Relaxed structures: amorphous Sb39As23Se38

A learned potential made each cell by melting and quenching, and DFT then relaxed it at 0 K.

A cell of the glass, with its volume free (23 As, 39 Sb and 38 Se atoms), relaxed in r2SCAN+rVV10:
100
Lattice="14.2726 0 0 0 14.2726 0 0 0 14.2726" pbc="T T T"
Sb 0.366 1.848 0.183
Se 12.472 0.367 0.449
Sb 6.328 1.141 0.426
Sb 9.218 0.609 0.756
As 6.136 9.767 0.824
Sb 1.196 13.08 1.008
As 11.52 3.826 1.13
As 8.585 9.225 1.197
Se 3.22 2.797 1.429
Se 3.772 12.952 1.405
Sb 8.074 5.755 1.604
Se 11.51 8.071 1.651
Sb 13.083 10.145 1.717
Sb 8.933 11.736 2.254
As 13.358 2.948 2.468
Se 2.623 9.367 2.464
Sb 4.975 8.104 2.619
Se 6.603 3.892 2.93
As 10.195 4.88 2.935
Sb 3.923 4.767 3.011
Se 1.024 5.972 3.021
Se 9.652 1.471 3.318
Sb 3.66 1.195 3.449
Sb 12.162 0.77 3.48
Se 7.809 7.466 3.583
Se 10.901 11.335 3.816
Sb 3.451 11.484 3.77
Sb 0.644 12.384 3.777
Se 6.891 11.608 3.905
Sb 11.565 7.005 3.989
As 13.558 4.781 4.125
Se 1.251 0.621 4.254
Sb 6.978 14.051 4.878
Sb 1.802 7.741 4.98
Se 13.882 9.148 5.037
Se 3.516 3.306 5.085
Sb 7.243 5.085 5.357
Sb 5.585 8.742 5.381
Sb 9.684 8.869 5.522
Se 4.916 6.228 5.934
Se 12.288 1.846 5.993
Se 4.696 13.755 6.163
Sb 0.18 3.467 6.34
Se 3.389 9.879 6.307
Sb 10.657 4.476 6.351
Sb 10.917 13.344 6.745
Se 6.654 2.876 6.819
Se 9.289 6.74 7.095
Se 8.301 13.545 7.092
Se 1.279 6.205 7.214
As 11.216 10.615 7.189
Se 0.451 12.367 7.272
Sb 7.499 10.478 7.382
Sb 13.821 9.931 7.562
As 12.636 4.345 8.14
As 13.35 6.718 8.122
Sb 4.779 11.894 8.053
Sb 8.801 3.116 8.219
Se 2.274 1.001 8.289
Se 6.772 8.23 8.576
Se 11.361 13.914 9.257
Sb 2.059 12.324 9.388
Sb 4.246 9.046 9.629
As 10.813 10.623 9.619
Sb 4.08 2.298 9.738
Se 10.657 8.182 9.709
Se 5.875 13.73 9.71
As 8.439 11.353 9.761
Sb 0.377 1.779 9.937
Se 1.677 9.821 10.015
As 1.935 3.933 10.067
Sb 8.013 5.223 10.114
Sb 9.158 0.781 10.335
Se 4.002 6.537 10.269
Se 13.982 6.672 10.483
Sb 10.788 4.696 10.826
Sb 7.766 9.065 10.952
As 4.538 13.182 11.605
Se 6.215 4.185 11.755
Sb 12.196 8.234 11.821
As 10.901 2.232 11.891
As 5.3 9.873 11.945
Se 1.367 0.425 12.026
Se 13.176 11.859 12.148
As 3.679 1.171 12.194
Sb 2.331 6.966 12.223
As 7.239 2.083 12.34
Se 8.925 13.314 12.386
As 1.973 4.299 12.49
As 13.794 3.787 12.65
As 10.859 6.228 13.019
Sb 1.194 11.059 13.149
Se 9.67 9.897 13.335
As 5.942 7.934 13.393
Sb 6.531 12.829 13.463
As 9.215 2.899 13.594
Se 0.264 8.879 14.144
Sb 11.513 11.87 14.144
As 12.915 5.497 14.224
Se 4.062 6.653 14.222

A cell of the glass, with its volume free (23 As, 39 Sb and 38 Se atoms), relaxed in r2SCAN+rVV10:
100
Lattice="14.4582 0 0 0 14.4582 0 0 0 14.4582" pbc="T T T"
Sb 11.193 10.128 0.092
Se 6.901 11.748 0.207
Sb 10.88 5.743 0.31
Sb 7.035 14.295 0.344
Sb 8.261 7.263 0.647
Se 2.599 12.17 1.001
Se 11.409 1.111 1.166
Sb 3.041 4.3 1.322
Sb 13.557 14.05 1.296
Sb 2.216 9.636 1.439
Sb 8.477 3.264 1.572
Se 4.626 8.571 1.621
Se 6.861 5.362 1.668
Se 5.001 0.494 1.83
As 0.807 1.636 1.842
Se 12.456 7.526 1.938
Se 1.565 6.289 2.023
Se 10.958 11.609 2.277
Se 10.497 4.462 2.61
Sb 6.419 11.067 2.712
As 13.503 3.091 2.783
Se 8.862 8.526 2.818
Sb 4.077 12.836 3.067
Sb 12.949 10.363 3.382
Sb 8.143 13.192 3.741
Sb 0.402 5.077 4.026
Sb 10.855 7.233 3.951
Sb 4.049 7.955 4.127
Se 2.205 9.789 4.069
Sb 11.996 14.285 4.306
Sb 1.649 1.173 4.728
Se 13.863 12.514 4.689
Se 2.458 3.671 4.832
Se 9.347 1.95 4.908
As 13.499 1.978 4.991
Sb 6.963 2.781 4.974
Se 6.184 14.161 5.229
Se 7.946 5.25 5.371
Se 11.752 9.326 5.404
Se 5.454 9.693 5.543
Se 8.856 11.62 5.744
Sb 7.824 8.67 6.24
Sb 10.167 4.27 6.364
Sb 0.33 7.941 6.701
Se 11.246 14.385 6.835
Se 1.887 12.024 6.881
As 6.869 12.401 6.966
Se 2.849 1.365 7.194
Se 13.884 5.56 7.293
Sb 14.343 13.738 7.337
Sb 4.96 5.023 7.558
Se 10.37 6.879 7.6
Se 2.779 7.559 7.593
As 6.817 3.079 7.652
As 12.122 12.33 7.814
Sb 3.785 13.482 7.814
As 8.144 14.322 7.868
As 6.699 6.985 8.118
As 7.579 10.161 8.483
As 9.047 3.41 8.648
Sb 14.168 2.808 8.727
As 6.177 1.054 8.891
Se 14.301 9.319 8.876
Sb 2.498 9.717 9.12
As 5.634 8.864 9.321
Sb 8.886 6.352 9.625
Sb 12.936 6.434 9.708
Se 0.004 0.32 9.826
Sb 9.627 9.271 9.912
Se 8.843 13.411 10.027
Sb 11.683 13.876 9.982
Sb 11.783 3.776 10.119
Sb 3.389 2.456 10.206
Se 3.043 13.133 10.338
Sb 4.316 5.156 10.372
As 0.893 6.001 10.841
Sb 7.917 1.463 10.899
As 0.988 3.542 10.942
Sb 5.371 12.279 11.009
Se 6.631 4.224 11.332
As 11.95 11.596 11.396
Se 2.395 9.026 11.655
Sb 6.286 8.307 11.871
Se 8.316 9.923 12.059
As 13.086 2.865 12.233
As 5.892 0.163 12.365
Se 12.2 7.291 12.414
As 14.162 12.058 12.407
As 3.849 1.559 12.72
Sb 4.364 10.244 12.891
Sb 11.409 0.944 13.047
As 14.366 6.504 13.119
Se 10.523 12.288 13.185
As 13.993 14.393 13.204
Sb 5.571 3.501 13.598
Se 9.322 3.601 13.625
Se 3.842 5.443 13.557
As 13.627 4.336 14.149
Se 13.778 10.551 14.245
As 1.289 2.955 14.276

A cell of the glass, with its volume free (23 As, 39 Sb and 38 Se atoms), relaxed in r2SCAN+rVV10:
100
Lattice="14.3173 0 0 0 14.3173 0 0 0 14.3173" pbc="T T T"
As 5.721 7.455 0.089
Se 5.929 3.789 0.326
Sb 2.691 5.291 0.354
Sb 0.554 2.31 0.506
Se 9.545 12.675 0.476
Sb 2.035 12.817 0.562
Sb 0.215 9.613 0.815
Sb 6.082 10.751 1.045
As 5.389 0.343 1.07
Sb 11.018 3.395 1.077
Se 11.899 7.11 1.194
Sb 11.934 13.61 1.365
Se 1.389 6.855 1.945
Se 8.919 4.675 2.165
As 12.181 9.359 2.151
As 7.535 0.43 2.325
Se 2.894 2.906 2.265
Sb 8.706 10.983 2.257
Sb 3.604 8.438 2.367
Se 13.173 4.1 2.57
Sb 9.759 7.038 2.698
Se 1.766 10.515 2.713
Se 10.639 1.417 2.769
Se 14.29 0.306 2.904
Se 11.356 12.216 3.599
Se 4.387 6.161 3.775
Sb 5.01 12.394 3.842
Sb 2.534 1.014 3.929
As 7.633 12.862 3.954
As 7.154 8.804 4.055
Sb 6.909 2.237 4.216
Sb 12.825 2.088 4.255
Sb 13.37 8.173 4.268
As 4.955 9.801 4.507
Sb 13.708 12.305 4.655
Sb 11.277 6.334 5.04
Sb 6.6 6.416 5.063
As 8.798 9.82 5.619
Se 4.829 1.517 5.696
As 8.827 1.162 5.797
Se 1.279 2.309 5.866
Sb 2.134 5.881 5.858
As 1.999 8.589 5.874
Se 9.937 3.357 5.976
Se 12.859 9.992 6.087
Se 2.177 12.759 6.109
Se 12.798 13.837 6.527
Sb 4.696 13.326 6.637
As 4.056 9.542 6.8
Sb 10.109 7.965 7.078
Se 14.214 5.381 7.177
Se 7.257 10.619 7.285
Sb 0.89 0.241 7.566
Sb 5.598 7.461 7.587
As 0.576 9.539 7.66
Se 3.794 5.652 7.879
Sb 11.608 2.925 7.99
Sb 7.702 1.912 8.155
Sb 8.882 12.5 8.183
Sb 8.558 5.834 8.376
Sb 13.529 7.39 8.634
Se 3.567 0.824 9.04
Se 6.916 13.927 9.126
As 10.016 1.239 9.337
Se 10.935 5.126 9.314
Sb 2.425 3.044 9.491
Se 5.149 11.307 9.882
As 2.048 9.045 10.005
Se 12.605 12.791 10.05
Se 0.012 2.187 10.19
Se 9.26 11.001 10.234
Se 1.667 12.54 10.238
Se 8.207 7.52 10.391
As 1.053 6.867 10.552
Sb 4.591 8.87 10.663
Se 7.432 3.551 10.853
As 12.071 8.717 11.203
As 4.762 5.647 11.382
Sb 9.844 2.927 11.525
Sb 3.989 12.981 11.531
As 1.104 10.665 11.701
Sb 10.598 12.703 11.653
Sb 14.199 14.24 11.69
Se 3.777 3.458 11.777
Sb 10.183 6.979 12.017
As 13.898 7.553 12.47
As 0.931 4.276 12.882
Se 13.044 5.295 12.91
Sb 6.995 5.444 12.948
Sb 6.776 9.406 12.923
As 3.697 7.239 13.016
As 3.133 10.98 13.137
Sb 6.364 1.752 13.17
Sb 11.479 10.409 13.242
Se 2.258 0.725 13.383
Se 12.537 1.36 13.51
Se 8.986 1.49 13.585
Se 9.248 8.811 13.792
Se 6.126 12.881 13.911
As 13.86 12.06 14.154

A cell of the glass, with its volume free (23 As, 39 Sb and 38 Se atoms), relaxed in r2SCAN+rVV10:
100
Lattice="14.3353 0 0 0 14.3353 0 0 0 14.3353" pbc="T T T"
Sb 6.758 12.81 0.056
Sb 14.318 0.329 0.293
Se 12.585 5.625 0.501
Sb 3.716 8.971 0.536
As 1.636 12.481 0.47
Se 4.788 14.299 0.672
As 13.722 11.497 0.783
Sb 14.022 8.834 0.86
As 8.422 0.304 1.285
Sb 14.296 4.057 1.774
Se 2.115 5.532 1.928
As 9.21 3.721 2.072
As 10.349 13.474 2.275
As 9.569 9.942 2.406
As 6.85 5.985 2.576
As 7.023 3.035 2.919
Sb 9.483 6.479 2.852
Se 1.45 1.602 2.994
As 6.29 8.368 2.955
As 8.44 12.03 2.974
Se 1.268 9.239 3.092
As 11.036 2.612 3.31
Se 4.911 11.453 3.359
Sb 3.311 13.642 3.352
As 7.56 0.76 3.59
Se 11.546 10.064 3.698
Sb 3.512 3.005 3.923
Sb 1.603 6.821 4.205
As 8.436 8.723 4.156
As 9.951 0.606 4.256
Se 13.409 6.247 4.298
Sb 13.931 14.329 4.442
Se 4.762 7.9 4.736
Sb 3.195 10.141 4.811
Se 1.447 12.522 4.935
Sb 6.704 4.685 4.995
Se 4.335 0.885 5.266
As 8.568 12.363 5.386
As 10.997 3.728 5.531
Sb 13.923 4.012 5.697
Sb 9.294 5.752 5.695
Se 2.399 4.251 5.892
Sb 6.686 10.531 5.988
Se 12.364 12.43 5.985
Sb 10.419 10.556 6.072
Se 7.82 2.063 6.662
Se 1.048 8.706 6.728
As 14.208 1.092 6.828
Sb 10.351 1.758 7.278
Se 4.627 11.685 7.255
Se 11.788 7.648 7.467
Sb 2.059 14.136 7.794
Sb 3.206 7.689 7.918
Sb 13.377 9.649 8.147
Se 7.949 9.703 8.132
Sb 6.568 0.461 8.335
Sb 12.621 13.649 8.271
Sb 13.732 5.122 8.425
Se 5.713 5.972 8.494
Se 8.884 13.748 8.777
Sb 4.286 3.707 8.924
As 1.997 5.457 8.921
Sb 8.933 5.293 9.071
Se 0.48 12.437 9.071
Se 10.731 3.335 9.345
Sb 10.23 7.841 9.563
Se 11.239 11.203 9.623
Se 2.142 1.662 9.707
Sb 14.006 2.48 9.664
Sb 5.099 10.986 9.769
Se 6.496 2.357 10.14
Se 3.296 9.056 10.114
Sb 8.702 11.45 10.095
Se 14.289 8.626 10.381
Se 3.665 13.023 10.642
Sb 5.571 6.454 11.17
Se 7.468 8.821 11.34
As 1.834 5.652 11.384
Sb 12.394 7.258 11.43
As 3.884 4.271 11.561
Sb 7.849 4.657 11.833
Sb 11.211 0.374 11.98
As 0.193 3.761 11.982
Se 13.79 14.148 12.095
Se 7.289 14.114 12.214
Sb 2.189 11.476 12.319
Sb 5.209 1.411 12.614
Sb 12.746 11.28 12.583
Sb 11.944 4.228 12.769
Se 4.592 10.694 13.06
Se 10.463 12.492 13.176
Se 1.587 8.553 13.394
Se 11.691 8.941 13.397
Se 9.053 6.248 13.551
Sb 7.56 8.378 13.805
Sb 1.563 2.697 14.03
Se 6.193 3.281 14.029
Se 5.243 6.955 14.098
As 11.575 1.929 14.157
As 9.037 2.368 14.323

A cell of the glass, with its volume free (23 As, 39 Sb and 38 Se atoms), relaxed in r2SCAN+rVV10:
100
Lattice="14.3519 0 0 0 14.3519 0 0 0 14.3519" pbc="T T T"
As 2.898 13.907 0.177
Se 10.114 1.491 0.439
As 4.688 2.424 0.37
Se 13.883 0.882 0.511
Sb 6.797 13.783 0.486
Sb 2.871 4.463 0.799
Se 6.775 3.367 1.113
As 11.363 7.417 1.197
Sb 6.664 6.455 1.368
Sb 4.552 12.152 1.467
Sb 10.32 4.981 1.794
Se 6.733 9.075 1.817
As 1.149 14.237 2.044
Sb 11.964 1.371 2.252
As 13.467 9.753 2.282
Sb 12.221 12.1 2.275
Sb 0.665 6.327 2.36
Se 12.572 3.92 2.504
As 1.34 10.751 2.544
As 4.344 1.391 2.644
As 2.012 2.166 2.69
Se 8.034 13.938 2.76
Se 9.965 11.011 2.898
Sb 2.595 8.422 2.979
Se 3.926 5.178 3.094
Sb 5.786 3.428 3.647
Se 9.062 2.493 4.145
Se 9.98 6.142 4.117
Sb 6.158 13.072 4.35
Se 13.185 13.086 4.56
As 13.832 6.961 4.717
Sb 10.348 9.251 4.747
As 13.034 9.308 4.663
Se 2.924 13.11 4.666
Sb 4.603 9.885 5.083
Sb 0.844 11.448 5.135
Sb 1.511 3.17 5.209
Se 5.478 7.437 5.34
As 7.14 10.698 5.4
As 1.503 8.14 5.502
Sb 9.321 0.518 5.872
Se 12.248 3.083 5.944
Sb 9.844 4.221 5.913
As 3.979 2.493 6.002
Se 6.802 0.222 6.378
As 0.467 1.025 6.549
Sb 3.265 6.395 6.457
Se 10.527 11.089 6.763
Sb 2.965 0.148 6.863
Se 9.282 7.349 7.387
Sb 12.543 6.097 7.519
As 3.27 10.222 7.461
Se 7.197 10.655 7.802
Sb 12.239 12.875 7.936
Se 6.572 4.783 8.006
Se 9.273 1.874 8.077
Sb 6.746 7.703 8.065
Se 0.718 5.672 8.195
Se 0.225 12.117 8.244
Sb 11.907 2.269 8.43
As 12.724 8.616 8.427
Sb 4.241 3.62 8.457
As 3.827 8.07 8.53
Sb 4.929 12.111 8.479
Se 0.743 2.129 8.708
Sb 10.16 9.332 8.877
Se 11.652 4.661 9.535
Sb 5.89 1.478 9.642
Sb 1.504 7.618 9.787
As 2.727 13.35 9.904
Se 11.435 11.916 10.346
Sb 8.337 4.346 10.55
Se 7.369 8.57 10.619
Sb 0.335 0.434 10.769
As 13.09 8.054 10.807
As 5.375 12.178 11.193
Se 10.783 7.566 11.336
As 4.359 0.083 11.39
Sb 0.276 4.235 11.354
Se 2.402 5.846 11.45
As 6.762 6.398 11.422
Sb 13.497 10.671 11.405
Se 12.249 1.76 11.534
Sb 2.688 11.219 11.487
Sb 8.224 12.102 11.507
Se 8.793 0.253 11.613
Se 6.307 3.088 11.617
Se 1.779 2.16 12.104
Sb 11.089 14.269 12.931
Se 9.375 4.51 13.058
As 8.222 6.538 13.442
Se 1.373 12.39 13.434
Sb 10.048 8.742 13.57
Se 12.36 10.429 13.638
Se 13.581 4.508 13.705
Sb 4.537 6.463 13.707
Sb 5.479 9.997 14.089
Se 8.284 11.721 14.062
Sb 13.674 7.042 14.249
Se 3.204 8.618 14.322

A cell of the glass, with its volume free (23 As, 39 Sb and 38 Se atoms), relaxed in r2SCAN+rVV10:
100
Lattice="14.3053 0 0 0 14.3053 0 0 0 14.3053" pbc="T T T"
Se 12.88 13.626 0.168
As 3.946 1.183 0.325
Sb 1.275 14.217 0.279
As 7.087 12.954 0.37
Sb 12.685 2.281 0.992
Se 1.416 9.823 0.968
Sb 14.196 7.744 1.054
Se 7.562 2.112 1.482
Sb 6.764 5.404 1.604
Sb 10.508 7.857 1.556
Se 12.265 4.833 1.672
Sb 9.924 13.933 1.743
Se 4.295 4.457 1.857
As 0.957 1.997 1.952
Sb 12.137 12.076 2.149
Se 8.978 9.914 2.257
Se 1.446 6.183 2.455
As 2.934 12.227 2.465
Sb 5.19 1.963 2.663
Se 5.768 7.575 2.656
As 6.312 13.388 2.662
As 12.622 8.713 3.02
Se 11.236 1.459 3.155
As 1.187 10.592 3.247
Sb 5.209 11.013 3.237
Se 9.387 6.48 3.507
Sb 8.98 3.022 3.632
Sb 13.923 4.868 3.673
As 8.483 13.198 3.877
Sb 7.811 8.455 4.088
As 3.095 14.025 4.118
Se 13.355 13.124 4.248
Sb 0.669 0.856 4.328
Sb 4.169 5.517 4.345
Se 2.355 8.964 4.582
As 12.605 6.952 4.687
Se 6.577 4.472 4.925
Se 3.069 3.25 5.234
As 8.541 0.924 5.327
As 6.121 0.669 5.636
Se 5.4 11.458 5.795
Se 11.457 10.812 5.926
Sb 0.182 8.317 5.97
Se 10.574 3.932 6.248
Sb 2.926 12.37 6.206
Sb 8.904 11.054 6.387
Sb 5.248 2.96 6.714
Se 5.616 7.317 6.846
Sb 9.88 6.473 7.025
As 1.496 6.268 7.099
Sb 13.52 4.854 7.744
Sb 12.204 12.623 7.689
Se 0.304 2.057 7.787
Sb 8.693 3.012 7.912
Se 0.22 11.245 7.856
Se 3.465 14.239 7.917
As 9.227 13.14 8.084
Sb 6.183 13.816 8.117
Se 8.732 9.118 8.217
Sb 6.075 9.433 8.365
Se 11.934 6.992 8.568
Se 3.049 9.672 8.651
Sb 5.911 5.712 8.879
Sb 2.127 3.175 9.147
As 8.562 5.413 9.132
Sb 1.084 8.005 9.06
Se 6.285 1.696 9.566
Se 11.673 10.807 9.568
Se 10.275 1.938 9.666
Sb 1.674 11.904 9.948
As 9.379 11.668 10.039
As 14.18 4.086 10.249
As 6.2 7.862 10.543
Se 13.888 13.807 10.547
Se 2.716 6.54 10.707
Se 6.038 11.949 10.695
As 2.687 1.35 11.107
Sb 8.438 1.29 11.428
Sb 9.761 7.56 11.485
Sb 3.821 8.831 11.528
Se 0.755 10.242 11.708
Sb 12.716 11.839 11.941
As 10.187 13.097 11.883
Se 7.479 3.753 12.02
Sb 0.509 5.983 12.052
Sb 0.288 1.498 12.248
Se 11.159 5.529 12.218
Sb 7.495 10.161 12.255
Sb 4.283 12.291 12.578
Sb 3.708 3.178 12.796
Se 11.165 9.472 13.068
As 5.718 0.17 13.23
Sb 5.901 6.179 13.2
Se 10.457 1.943 13.284
Se 8.122 7.633 13.633
As 9.628 11.37 13.577
Se 1.409 4.13 13.715
Sb 9.398 4.238 13.699
Se 4.097 7.881 13.976
As 5.834 10.834 14.297
